Relaxed structures from a DFT study of MoO2Cl2 adsorbed on Si-terminated tetragonal MoSi2(112) precovered with 7.3 H per nm²

They can include metastable forms and reference structures, such as a clean host or a free molecule. Learned potentials proposed many of the starting structures, and made any amorphous part.

A slab (Cl2H9Mo25O2Si60), relaxed in rev-vdW-DF2 with the first 48 atoms held:
98
Lattice="12.8556 0 0 -3.222 9.6417 0 0 0 27.5" pbc="T T F"
Si 3.178 3.18 6
Si 9.606 3.18 6
Si -0.039 6.394 6
Si 6.389 6.394 6
Si 3.172 9.608 6
Si 9.6 9.608 6
Si 5.609 2.397 6.673
Si 12.036 2.397 6.673
Si 2.392 5.611 6.673
Si 8.82 5.611 6.673
Si -0.825 8.825 6.673
Si 5.603 8.825 6.673
Mo 1.581 1.583 7.321
Mo 8.009 1.583 7.321
Mo 4.793 4.797 7.321
Mo 11.22 4.797 7.321
Mo 1.576 8.011 7.321
Mo 8.004 8.011 7.321
Si 3.982 0.769 7.968
Si 10.41 0.769 7.968
Si 0.765 3.983 7.968
Si 7.193 3.983 7.968
Si 3.977 7.197 7.968
Si 10.404 7.197 7.968
Si 3.196 3.199 8.641
Si 9.624 3.199 8.641
Si -0.02 6.413 8.641
Si 6.407 6.413 8.641
Si 3.191 9.627 8.641
Si 9.619 9.627 8.641
Mo 5.597 2.385 9.289
Mo 12.024 2.385 9.289
Mo 2.38 5.599 9.289
Mo 8.808 5.599 9.289
Mo -0.836 8.813 9.289
Mo 5.591 8.813 9.289
Si 1.57 1.571 9.937
Si 7.997 1.571 9.937
Si 4.781 4.785 9.937
Si 11.209 4.785 9.937
Si 1.564 7.999 9.937
Si 7.992 7.999 9.937
Si 4 0.787 10.609
Si 10.428 0.787 10.609
Si 0.784 4.001 10.609
Si 7.212 4.001 10.609
Si 3.995 7.215 10.609
Si 10.423 7.215 10.609
Mo 3.179 9.622 11.218
Mo 3.173 3.172 11.258
Mo 9.619 3.191 11.287
Mo -0.016 6.4 11.29
Mo 6.406 6.385 11.291
Mo 9.612 9.62 11.278
Si 2.417 5.596 11.844
Si 5.561 2.403 11.869
Si 12.04 2.41 11.887
Si 8.819 5.615 11.9
Si -0.823 8.813 11.884
Si 5.568 8.845 11.899
Si 8.068 1.559 12.649
Si 1.591 1.556 12.65
Si 4.761 4.761 12.654
Si 1.652 8.042 12.651
Si 8.028 8.024 12.732
Si 11.24 4.789 12.766
Mo 4.034 7.215 13.145
Mo 4.009 0.762 13.185
Mo 10.45 0.815 13.196
Mo 0.831 4.016 13.246
Mo 7.223 4.058 13.207
Mo 10.436 7.225 13.209
Si 0.007 6.382 13.84
Si 9.649 3.152 13.854
Si 6.436 6.451 13.874
Si -3.187 9.572 13.854
Si 3.079 3.005 14.066
Si 6.102 1.856 14.162
Si 2.549 5.599 14.382
Si -0.533 2.189 14.517
Si 9.115 5.435 14.524
Si -0.499 8.631 14.514
Si 5.819 8.74 14.495
Si 2.978 9.155 14.499
H 3.417 0.793 14.835
H 10.279 0.456 14.906
H 0.554 3.662 14.943
H 10.223 6.883 14.924
O 6.256 3.286 15.05
Mo 4.793 4.759 15.234
O 3.712 3.17 15.608
H -0.692 2.177 16.007
H 8.996 5.381 16.018
H -0.629 8.635 16.008
H 5.633 8.77 15.983
H 2.637 9.005 15.962
Cl 2.79 5.856 16.547
Cl 6.088 6.042 16.733

A slab (Cl2H9Mo25O2Si60), relaxed in rev-vdW-DF2 with the first 48 atoms held:
98
Lattice="12.8556 0 0 -3.222 9.6417 0 0 0 27.5" pbc="T T F"
Si 3.178 3.18 6
Si 9.606 3.18 6
Si -0.039 6.394 6
Si 6.389 6.394 6
Si 3.172 9.608 6
Si 9.6 9.608 6
Si 5.609 2.397 6.673
Si 12.036 2.397 6.673
Si 2.392 5.611 6.673
Si 8.82 5.611 6.673
Si -0.825 8.825 6.673
Si 5.603 8.825 6.673
Mo 1.581 1.583 7.321
Mo 8.009 1.583 7.321
Mo 4.793 4.797 7.321
Mo 11.22 4.797 7.321
Mo 1.576 8.011 7.321
Mo 8.004 8.011 7.321
Si 3.982 0.769 7.968
Si 10.41 0.769 7.968
Si 0.765 3.983 7.968
Si 7.193 3.983 7.968
Si 3.977 7.197 7.968
Si 10.404 7.197 7.968
Si 3.196 3.199 8.641
Si 9.624 3.199 8.641
Si -0.02 6.413 8.641
Si 6.407 6.413 8.641
Si 3.191 9.627 8.641
Si 9.619 9.627 8.641
Mo 5.597 2.385 9.289
Mo 12.024 2.385 9.289
Mo 2.38 5.599 9.289
Mo 8.808 5.599 9.289
Mo -0.836 8.813 9.289
Mo 5.591 8.813 9.289
Si 1.57 1.571 9.937
Si 7.997 1.571 9.937
Si 4.781 4.785 9.937
Si 11.209 4.785 9.937
Si 1.564 7.999 9.937
Si 7.992 7.999 9.937
Si 4 0.787 10.609
Si 10.428 0.787 10.609
Si 0.784 4.001 10.609
Si 7.212 4.001 10.609
Si 3.995 7.215 10.609
Si 10.423 7.215 10.609
Mo 3.179 3.192 11.291
Mo 9.612 3.206 11.286
Mo -0.027 6.397 11.308
Mo 6.395 6.401 11.315
Mo 3.17 9.613 11.286
Mo 9.63 9.619 11.286
Si 5.612 2.377 11.887
Si 12.031 2.403 11.869
Si 2.39 5.604 11.873
Si 8.795 5.629 11.907
Si -0.822 8.814 11.876
Si 5.614 8.803 11.933
Si 8.015 1.605 12.606
Si 8.026 8.054 12.613
Si 1.575 1.586 12.713
Si 4.77 4.774 12.651
Si 11.225 4.797 12.732
Si 1.575 8.033 12.708
Mo 10.444 0.81 13.135
Mo 3.999 0.796 13.205
Mo 0.79 3.998 13.25
Mo 7.232 3.995 13.205
Mo 10.419 7.229 13.212
Mo 4.023 7.223 13.276
Si 9.633 3.106 13.844
Si 6.316 0.066 13.911
Si 3.151 3.21 13.856
Si 6.369 6.243 13.92
Si -0.09 6.493 13.877
Si 9.56 9.608 13.856
Si -0.723 2.353 14.513
Si 5.412 2.691 14.528
Si 9.156 5.36 14.518
Si 2.152 5.82 14.479
H 7.278 7.319 14.536
Si -0.968 9.082 14.52
Si 5.436 9.376 14.554
H 3.636 0.65 14.916
H 7.011 3.578 14.901
H 9.922 7.027 14.891
H 0.474 3.862 14.965
Mo 4.08 7.232 15.74
H 12.032 2.305 16.009
H 5.373 2.532 16.017
H 9.03 5.33 16.013
H -1.018 8.95 16.011
O 2.632 5.935 16.062
O 5.3 8.726 16.086
Cl 2.447 8.809 16.45
Cl 5.627 5.712 16.583

A slab (Cl2H9Mo25O2Si60), relaxed in rev-vdW-DF2 with the first 48 atoms held:
98
Lattice="12.8556 0 0 -3.222 9.6417 0 0 0 27.5" pbc="T T F"
Si 3.178 3.18 6
Si 9.606 3.18 6
Si -0.039 6.394 6
Si 6.389 6.394 6
Si 3.172 9.608 6
Si 9.6 9.608 6
Si 5.609 2.397 6.673
Si 12.036 2.397 6.673
Si 2.392 5.611 6.673
Si 8.82 5.611 6.673
Si -0.825 8.825 6.673
Si 5.603 8.825 6.673
Mo 1.581 1.583 7.321
Mo 8.009 1.583 7.321
Mo 4.793 4.797 7.321
Mo 11.22 4.797 7.321
Mo 1.576 8.011 7.321
Mo 8.004 8.011 7.321
Si 3.982 0.769 7.968
Si 10.41 0.769 7.968
Si 0.765 3.983 7.968
Si 7.193 3.983 7.968
Si 3.977 7.197 7.968
Si 10.404 7.197 7.968
Si 3.196 3.199 8.641
Si 9.624 3.199 8.641
Si -0.02 6.413 8.641
Si 6.407 6.413 8.641
Si 3.191 9.627 8.641
Si 9.619 9.627 8.641
Mo 5.597 2.385 9.289
Mo 12.024 2.385 9.289
Mo 2.38 5.599 9.289
Mo 8.808 5.599 9.289
Mo -0.836 8.813 9.289
Mo 5.591 8.813 9.289
Si 1.57 1.571 9.937
Si 7.997 1.571 9.937
Si 4.781 4.785 9.937
Si 11.209 4.785 9.937
Si 1.564 7.999 9.937
Si 7.992 7.999 9.937
Si 4 0.787 10.609
Si 10.428 0.787 10.609
Si 0.784 4.001 10.609
Si 7.212 4.001 10.609
Si 3.995 7.215 10.609
Si 10.423 7.215 10.609
Mo 3.182 3.209 11.267
Mo 9.609 3.182 11.291
Mo 0.003 6.409 11.311
Mo 6.389 6.402 11.297
Mo 3.191 9.609 11.275
Mo 9.613 9.63 11.297
Si 5.61 2.398 11.855
Si 12.02 2.388 11.877
Si 2.374 5.613 11.932
Si 8.784 5.649 11.928
Si -0.793 8.801 11.865
Si 5.628 8.804 11.884
Si 11.203 4.78 12.476
Si 1.588 1.571 12.636
Si 8.017 1.585 12.621
Si 1.599 8.062 12.589
Si 4.765 4.817 12.713
Si 8.007 7.969 12.81
Mo -2.367 7.219 13.148
Mo 4.001 0.812 13.167
Mo 10.448 0.82 13.218
Mo 0.763 3.962 13.168
Mo 7.226 3.991 13.204
Mo 3.962 7.228 13.237
Si 6.412 0.11 13.833
Si 3.093 3.135 13.834
Si 9.645 3.148 13.872
Si -0.213 6.191 13.933
Si 6.317 6.57 13.885
Si 9.557 9.544 13.876
Si -0.954 9.107 14.414
Si -0.482 2.198 14.505
Si 5.391 2.77 14.466
Si 9.44 5.418 14.527
Si 5.48 9.118 14.497
H 7.875 3.089 14.605
H 6.834 5.153 14.622
Si 2.54 5.546 14.601
H -0.076 4.486 14.659
H 10.202 0.456 14.921
H 3.286 7.369 15
O 1.073 6.512 15.085
Mo 1.635 8.461 15.25
O -0.246 8.655 15.837
H -0.62 2.26 16.001
H 2.981 5.204 15.991
H 9.025 5.409 15.978
H 5.402 8.976 15.986
Cl 5.396 3.001 16.55
Cl 2.779 9.284 17.032

A slab (Cl2H9Mo25O2Si60), relaxed in rev-vdW-DF2 with the first 48 atoms held:
98
Lattice="12.8556 0 0 -3.222 9.6417 0 0 0 27.5" pbc="T T F"
Si 3.178 3.18 6
Si 9.606 3.18 6
Si -0.039 6.394 6
Si 6.389 6.394 6
Si 3.172 9.608 6
Si 9.6 9.608 6
Si 5.609 2.397 6.673
Si 12.036 2.397 6.673
Si 2.392 5.611 6.673
Si 8.82 5.611 6.673
Si -0.825 8.825 6.673
Si 5.603 8.825 6.673
Mo 1.581 1.583 7.321
Mo 8.009 1.583 7.321
Mo 4.793 4.797 7.321
Mo 11.22 4.797 7.321
Mo 1.576 8.011 7.321
Mo 8.004 8.011 7.321
Si 3.982 0.769 7.968
Si 10.41 0.769 7.968
Si 0.765 3.983 7.968
Si 7.193 3.983 7.968
Si 3.977 7.197 7.968
Si 10.404 7.197 7.968
Si 3.196 3.199 8.641
Si 9.624 3.199 8.641
Si -0.02 6.413 8.641
Si 6.407 6.413 8.641
Si 3.191 9.627 8.641
Si 9.619 9.627 8.641
Mo 5.597 2.385 9.289
Mo 12.024 2.385 9.289
Mo 2.38 5.599 9.289
Mo 8.808 5.599 9.289
Mo -0.836 8.813 9.289
Mo 5.591 8.813 9.289
Si 1.57 1.571 9.937
Si 7.997 1.571 9.937
Si 4.781 4.785 9.937
Si 11.209 4.785 9.937
Si 1.564 7.999 9.937
Si 7.992 7.999 9.937
Si 4 0.787 10.609
Si 10.428 0.787 10.609
Si 0.784 4.001 10.609
Si 7.212 4.001 10.609
Si 3.995 7.215 10.609
Si 10.423 7.215 10.609
Mo 3.174 3.17 11.247
Mo 9.626 3.195 11.298
Mo -0.028 6.397 11.301
Mo 6.403 6.389 11.312
Mo 3.181 9.634 11.308
Mo 9.621 9.622 11.322
Si 5.57 2.436 11.849
Si 2.413 5.588 11.83
Si 12.059 2.38 11.896
Si 8.816 5.601 11.876
Si -0.841 8.825 11.898
Si 5.59 8.836 11.88
Si 1.62 1.602 12.585
Si 8.025 1.57 12.708
Si 4.74 4.74 12.682
Si 11.221 4.802 12.703
Si 1.593 7.99 12.681
Si 8.001 8.003 12.657
Mo 4.028 7.185 13.145
Mo 4.016 0.779 13.189
Mo 10.453 0.81 13.216
Mo 0.816 4.005 13.234
Mo 7.219 4.066 13.21
Mo 10.423 7.22 13.23
Si 9.558 3.221 13.848
Si -0.021 6.348 13.855
Si 6.407 6.451 13.897
Si 3.239 9.417 13.912
Si 9.537 9.534 13.879
Si 3.057 3.014 14.066
Si 5.951 2.018 14.241
Si 2.483 5.619 14.366
Si 11.817 2.73 14.51
Si 8.881 5.673 14.521
Si -0.462 8.601 14.505
Si 5.862 8.737 14.517
H 0.821 0.802 14.705
H 10.207 0.57 14.936
H 3.513 0.674 14.867
H 0.71 3.449 14.894
H 10.208 7.013 14.956
O 6.215 3.387 15.135
Mo 4.683 4.841 15.27
O 3.647 3.204 15.624
H 11.806 2.604 16.005
H 8.801 5.556 16.012
H -0.619 8.609 15.997
H 5.651 8.749 15.997
Cl 2.686 5.935 16.534
Cl 5.956 6.077 16.824

A slab (Cl2H9Mo25O2Si60), relaxed in rev-vdW-DF2 with the first 48 atoms held:
98
Lattice="12.8556 0 0 -3.222 9.6417 0 0 0 27.5" pbc="T T F"
Si 3.178 3.18 6
Si 9.606 3.18 6
Si -0.039 6.394 6
Si 6.389 6.394 6
Si 3.172 9.608 6
Si 9.6 9.608 6
Si 5.609 2.397 6.673
Si 12.036 2.397 6.673
Si 2.392 5.611 6.673
Si 8.82 5.611 6.673
Si -0.825 8.825 6.673
Si 5.603 8.825 6.673
Mo 1.581 1.583 7.321
Mo 8.009 1.583 7.321
Mo 4.793 4.797 7.321
Mo 11.22 4.797 7.321
Mo 1.576 8.011 7.321
Mo 8.004 8.011 7.321
Si 3.982 0.769 7.968
Si 10.41 0.769 7.968
Si 0.765 3.983 7.968
Si 7.193 3.983 7.968
Si 3.977 7.197 7.968
Si 10.404 7.197 7.968
Si 3.196 3.199 8.641
Si 9.624 3.199 8.641
Si -0.02 6.413 8.641
Si 6.407 6.413 8.641
Si 3.191 9.627 8.641
Si 9.619 9.627 8.641
Mo 5.597 2.385 9.289
Mo 12.024 2.385 9.289
Mo 2.38 5.599 9.289
Mo 8.808 5.599 9.289
Mo -0.836 8.813 9.289
Mo 5.591 8.813 9.289
Si 1.57 1.571 9.937
Si 7.997 1.571 9.937
Si 4.781 4.785 9.937
Si 11.209 4.785 9.937
Si 1.564 7.999 9.937
Si 7.992 7.999 9.937
Si 4 0.787 10.609
Si 10.428 0.787 10.609
Si 0.784 4.001 10.609
Si 7.212 4.001 10.609
Si 3.995 7.215 10.609
Si 10.423 7.215 10.609
Mo 3.181 9.625 11.222
Mo 3.178 3.177 11.253
Mo 9.621 3.183 11.294
Mo -0.001 6.396 11.284
Mo 6.394 6.387 11.299
Mo 9.6 9.638 11.276
Si 2.41 5.602 11.842
Si -0.788 2.375 11.906
Si 5.558 2.407 11.866
Si 8.82 5.607 11.883
Si -0.838 8.829 11.902
Si 5.556 8.851 11.899
Si 1.591 1.572 12.612
Si 1.635 8.033 12.646
Si 7.995 8.001 12.628
Si 8.062 1.558 12.656
Si 4.75 4.765 12.66
Si 11.221 4.815 12.714
Mo 10.423 7.217 13.116
Mo 4.009 0.762 13.18
Mo 10.463 0.804 13.219
Mo 0.823 4.016 13.233
Mo 7.226 4.07 13.219
Mo 4.031 7.222 13.151
Si 9.562 3.231 13.845
Si -0.044 6.361 13.853
Si 6.424 6.46 13.893
Si 9.541 9.477 13.882
Si 3.058 3.001 14.041
Si 6.083 1.87 14.166
H 0.934 0.952 14.32
Si 2.514 5.62 14.375
Si 11.819 2.739 14.514
Si 8.92 5.74 14.517
Si -0.492 8.598 14.51
Si 5.788 8.766 14.507
Si 2.974 9.166 14.494
H 3.384 0.803 14.816
H 10.156 0.578 14.93
H 0.723 3.432 14.886
O 6.216 3.3 15.05
Mo 4.743 4.766 15.241
O 3.665 3.174 15.593
H 11.814 2.614 16.01
H 8.866 5.603 16.015
H -0.617 8.638 16.005
H 5.604 8.782 15.995
H 2.647 9.019 15.96
Cl 2.74 5.854 16.547
Cl 6.02 6.049 16.749

A slab (Cl2H9Mo25O2Si60), relaxed in rev-vdW-DF2 with the first 48 atoms held:
98
Lattice="12.8556 0 0 -3.222 9.6417 0 0 0 27.5" pbc="T T F"
Si 3.178 3.18 6
Si 9.606 3.18 6
Si -0.039 6.394 6
Si 6.389 6.394 6
Si 3.172 9.608 6
Si 9.6 9.608 6
Si 5.609 2.397 6.673
Si 12.036 2.397 6.673
Si 2.392 5.611 6.673
Si 8.82 5.611 6.673
Si -0.825 8.825 6.673
Si 5.603 8.825 6.673
Mo 1.581 1.583 7.321
Mo 8.009 1.583 7.321
Mo 4.793 4.797 7.321
Mo 11.22 4.797 7.321
Mo 1.576 8.011 7.321
Mo 8.004 8.011 7.321
Si 3.982 0.769 7.968
Si 10.41 0.769 7.968
Si 0.765 3.983 7.968
Si 7.193 3.983 7.968
Si 3.977 7.197 7.968
Si 10.404 7.197 7.968
Si 3.196 3.199 8.641
Si 9.624 3.199 8.641
Si -0.02 6.413 8.641
Si 6.407 6.413 8.641
Si 3.191 9.627 8.641
Si 9.619 9.627 8.641
Mo 5.597 2.385 9.289
Mo 12.024 2.385 9.289
Mo 2.38 5.599 9.289
Mo 8.808 5.599 9.289
Mo -0.836 8.813 9.289
Mo 5.591 8.813 9.289
Si 1.57 1.571 9.937
Si 7.997 1.571 9.937
Si 4.781 4.785 9.937
Si 11.209 4.785 9.937
Si 1.564 7.999 9.937
Si 7.992 7.999 9.937
Si 4 0.787 10.609
Si 10.428 0.787 10.609
Si 0.784 4.001 10.609
Si 7.212 4.001 10.609
Si 3.995 7.215 10.609
Si 10.423 7.215 10.609
Mo 3.183 3.21 11.27
Mo 9.637 3.181 11.263
Mo -0.008 6.395 11.264
Mo 6.395 6.423 11.27
Mo 3.204 9.609 11.266
Mo 9.607 9.637 11.27
Si 5.62 2.4 11.867
Si 12.034 2.404 11.883
Si 2.389 5.617 11.884
Si 8.83 5.613 11.869
Si -0.814 8.828 11.867
Si 5.6 8.831 11.88
Si 1.599 1.574 12.742
Si 4.811 4.788 12.741
Si 8.025 8 12.738
Si 8.014 1.583 12.762
Si 11.222 4.794 12.755
Si 1.579 8.01 12.76
Mo 4.013 0.793 13.123
Mo 7.225 4.007 13.121
Mo 10.436 7.218 13.124
Mo 10.447 0.799 13.205
Mo 0.797 4.014 13.212
Mo 4.009 7.229 13.211
Si -0.03 6.385 13.843
Si 3.183 9.603 13.848
Si 3.239 3.127 13.851
Si 9.613 3.161 13.855
Si 6.455 6.339 13.854
Si -3.191 9.556 13.853
Si -0.593 2.245 14.494
Si 5.781 2.316 14.475
Si 2.633 5.454 14.495
Si 9.014 5.5 14.48
Si -0.644 8.733 14.476
Si 5.848 8.665 14.474
H 10.204 0.462 14.909
H 0.519 3.706 14.918
H 3.736 6.929 14.92
H -0.721 2.212 15.99
H 5.696 2.35 15.98
H 2.504 5.423 15.99
H 8.95 5.525 15.988
H 5.704 8.644 15.969
H -0.7 8.753 15.984
O 8.67 2.277 16.497
Mo 8.659 1.386 17.945
Cl 6.865 0.006 17.974
Cl 10.623 0.286 18.162
O 8.518 2.492 19.213

A slab (H9Mo24Si60), relaxed in rev-vdW-DF2 with the first 48 atoms held:
93
Lattice="12.8556 0 0 -3.222 9.6417 0 0 0 27.5" pbc="T T F"
Si 3.178 3.18 6
Si 9.606 3.18 6
Si -0.039 6.394 6
Si 6.389 6.394 6
Si 3.172 9.608 6
Si 9.6 9.608 6
Si 5.609 2.397 6.673
Si 12.036 2.397 6.673
Si 2.392 5.611 6.673
Si 8.82 5.611 6.673
Si -0.825 8.825 6.673
Si 5.603 8.825 6.673
Mo 1.581 1.583 7.321
Mo 8.009 1.583 7.321
Mo 4.793 4.797 7.321
Mo 11.22 4.797 7.321
Mo 1.576 8.011 7.321
Mo 8.004 8.011 7.321
Si 3.982 0.769 7.968
Si 10.41 0.769 7.968
Si 0.765 3.983 7.968
Si 7.193 3.983 7.968
Si 3.977 7.197 7.968
Si 10.404 7.197 7.968
Si 3.196 3.199 8.641
Si 9.624 3.199 8.641
Si -0.02 6.413 8.641
Si 6.407 6.413 8.641
Si 3.191 9.627 8.641
Si 9.619 9.627 8.641
Mo 5.597 2.385 9.289
Mo 12.024 2.385 9.289
Mo 2.38 5.599 9.289
Mo 8.808 5.599 9.289
Mo -0.836 8.813 9.289
Mo 5.591 8.813 9.289
Si 1.57 1.571 9.937
Si 7.997 1.571 9.937
Si 4.781 4.785 9.937
Si 11.209 4.785 9.937
Si 1.564 7.999 9.937
Si 7.992 7.999 9.937
Si 4 0.787 10.609
Si 10.428 0.787 10.609
Si 0.784 4.001 10.609
Si 7.212 4.001 10.609
Si 3.995 7.215 10.609
Si 10.423 7.215 10.609
Mo 3.182 3.188 11.296
Mo 9.612 3.196 11.288
Mo -0.038 6.399 11.3
Mo 6.409 6.396 11.295
Mo 3.163 9.618 11.282
Mo 9.627 9.623 11.285
Si 5.615 2.386 11.883
Si 12.029 2.404 11.864
Si 2.4 5.598 11.855
Si 8.797 5.633 11.901
Si -0.823 8.819 11.867
Si 5.633 8.801 11.867
Si 1.583 1.589 12.714
Si 7.98 1.592 12.7
Si 4.769 4.789 12.675
Si 11.22 4.789 12.71
Si 1.57 8.037 12.697
Si 8.025 8.028 12.657
Mo 4.001 0.793 13.225
Mo 10.456 0.799 13.164
Mo 0.782 4.013 13.241
Mo 7.231 4.018 13.214
Mo 4.037 7.24 13.18
Mo 10.435 7.231 13.201
Si 9.642 3.106 13.845
Si 9.606 9.603 13.845
Si 6.322 0.025 13.875
Si 3.144 3.224 13.872
Si 6.319 6.315 13.87
Si -0.086 6.45 13.877
Si 2.253 5.978 14.32
Si 5.402 9.198 14.318
H 7.365 7.373 14.381
Si -0.646 2.3 14.512
Si 5.425 2.709 14.507
Si 9.172 5.353 14.507
Si -0.873 8.975 14.508
H 3.623 0.705 14.935
H 7.033 3.656 14.922
H 0.38 3.881 14.947
H 9.924 7.007 14.876
H 12.104 2.232 16.009
H 5.399 2.554 16
H 9.05 5.334 16.006
H -0.945 8.858 16.003
